Relaxed structures: I41md TaAs(001) on Fm-3m ZrC(100)

1 cell of TaAs(001) on 1 of ZrC(100), with [100] along [011]; the film is strained by −3.2% and −3.2% in the plane and +3.0% along its normal. The learned potential PET-MAD placed the film on the substrate, for up to three pairs of terminations. DFT then relaxed up to 6 Å on each side of the interface, with the rest of the substrate held and the rest of the film rigid, and the same atoms of each slab alone.

The interface (4 As, 5 C, 4 Ta and 5 Zr atoms), relaxed in r2SCAN+rVV10:
18
Lattice="3.3272 0 0 0 3.3272 0 0 0 34.56" pbc="T T F"
C 1.662 1.66 6.565
Zr 3.324 3.326 6.64
Zr 1.662 1.665 8.933
C 3.324 3.325 8.895
Zr 0 0 11.254
C 1.664 1.664 11.254
C 0.001 0 13.615
Zr 1.664 1.663 13.595
C 1.665 1.663 15.945
Zr 0.001 3.327 15.881
Ta 1.665 1.663 18.065
As 0.002 3.326 19.052
Ta 0.003 1.663 21.05
As 1.666 3.326 22.081
Ta 0.003 3.326 24.058
As 1.667 1.662 25.094
Ta 1.667 3.324 27.109
As 0 1.66 28.124

The strained slab of I41md TaAs(001) alone (4 As and 4 Ta atoms), relaxed in r2SCAN+rVV10:
8
Lattice="3.3272 0 0 0 3.3272 0 0 0 23.04" pbc="T T F"
Ta 1.673 1.659 6.404
As 0.01 3.323 7.358
Ta 0.01 1.659 9.337
As 1.673 3.323 10.391
Ta 0.01 3.323 12.367
As 1.674 1.659 13.403
Ta 1.674 3.321 15.417
As 0.007 1.657 16.433
